Relaxed surfaces of PaPt3 (P63/mmc)

Miller indices refer to the conventional cell with roughly a = 5.7 Å, c = 5.1 Å. A slab's termination, or an adsorbate's site, needn't be the most stable one. Unless it was free, the lattice is the bulk crystal's, which may come from another functional.

A (0001) slab (6 Pa and 18 Pt atoms), relaxed in r2SCAN:
24
Lattice="5.7163 0 0 -2.8582 4.9505 0 0 0 28.2034" pbc="T T F"
Pt 0 1.653 7.844
Pa 2.858 1.65 7.811
Pt -1.427 4.124 7.844
Pt 1.427 4.124 7.844
Pt 1.424 0.822 10.317
Pt 4.292 0.822 10.317
Pa 0 3.3 10.26
Pt 2.858 3.306 10.317
Pt 0 1.64 12.835
Pa 2.858 1.65 12.829
Pt -1.438 4.13 12.835
Pt 1.438 4.13 12.835
Pt 1.42 0.82 15.368
Pt 4.296 0.82 15.368
Pa 0 3.3 15.375
Pt 2.858 3.31 15.368
Pt 0 1.644 17.887
Pa 2.858 1.65 17.943
Pt -1.434 4.128 17.887
Pt 1.434 4.128 17.887
Pt 1.431 0.826 20.359
Pt 4.285 0.826 20.359
Pa 0 3.3 20.392
Pt 2.858 3.298 20.359

A (0001) slab with Pt8 beyond the crystal's formula (8 Pa and 32 Pt atoms), relaxed in r2SCAN:
40
Lattice="5.7163 0 0 0 9.901 0 0 0 25.6628" pbc="T T F"
Pa 0 3.314 7.821
Pt 2.858 3.287 7.838
Pt 1.445 0.849 7.939
Pt 4.271 0.849 7.939
Pt 1.428 5.744 7.879
Pt 4.289 5.744 7.879
Pt 0 8.198 8.006
Pt 2.858 8.228 8.161
Pa 2.858 1.648 10.237
Pa 0 6.615 10.198
Pt 0 1.662 10.378
Pt 1.442 4.127 10.362
Pt 4.275 4.127 10.362
Pt 2.858 6.607 10.434
Pt 1.416 9.106 10.446
Pt 4.301 9.106 10.446
Pt 1.413 0.828 12.831
Pt 4.303 0.828 12.831
Pa 0 3.318 12.831
Pt 2.858 3.291 12.831
Pt 1.44 5.762 12.831
Pt 4.277 5.762 12.831
Pt 0 8.263 12.831
Pa 2.858 8.252 12.831
Pt 2.858 6.607 15.228
Pt 1.416 9.106 15.217
Pt 4.301 9.106 15.217
Pt 0 1.662 15.285
Pt 1.442 4.127 15.3
Pt 4.275 4.127 15.3
Pa 2.858 1.648 15.426
Pa 0 6.615 15.465
Pt 2.858 8.228 17.501
Pt 1.445 0.849 17.723
Pt 4.271 0.849 17.723
Pt 0 8.198 17.656
Pa 0 3.314 17.842
Pt 2.858 3.287 17.825
Pt 1.428 5.744 17.784
Pt 4.289 5.744 17.784

A (0001) slab with Pt6 beyond the crystal's formula (8 Pa and 30 Pt atoms), relaxed in r2SCAN:
38
Lattice="5.7163 0 0 0 9.901 0 0 0 25.6628" pbc="T T F"
Pt 1.428 0.906 7.949
Pt 4.288 0.906 7.949
Pa 0 3.33 7.889
Pt 2.858 3.302 7.864
Pt 1.412 5.731 7.904
Pt 4.305 5.731 7.904
Pt 0 8.168 8.053
Pa 0 6.639 10.206
Pa 2.858 1.619 10.251
Pt 0 1.636 10.416
Pt 1.446 4.118 10.399
Pt 4.27 4.118 10.399
Pt 2.858 6.604 10.414
Pt 1.437 9.1 10.394
Pt 4.28 9.1 10.394
Pt 1.416 0.803 12.831
Pt 4.3 0.803 12.831
Pa 0 3.305 12.831
Pt 2.858 3.294 12.831
Pt 1.442 5.758 12.831
Pt 4.275 5.758 12.831
Pt 0 8.249 12.831
Pa 2.858 8.237 12.831
Pt 0 1.636 15.247
Pt 2.858 6.604 15.249
Pt 1.446 4.118 15.264
Pt 4.27 4.118 15.264
Pt 1.437 9.1 15.269
Pt 4.28 9.1 15.269
Pa 2.858 1.619 15.412
Pa 0 6.639 15.457
Pt 0 8.168 17.609
Pt 1.428 0.906 17.714
Pt 4.288 0.906 17.714
Pa 0 3.33 17.774
Pt 2.858 3.302 17.799
Pt 1.412 5.731 17.758
Pt 4.305 5.731 17.758
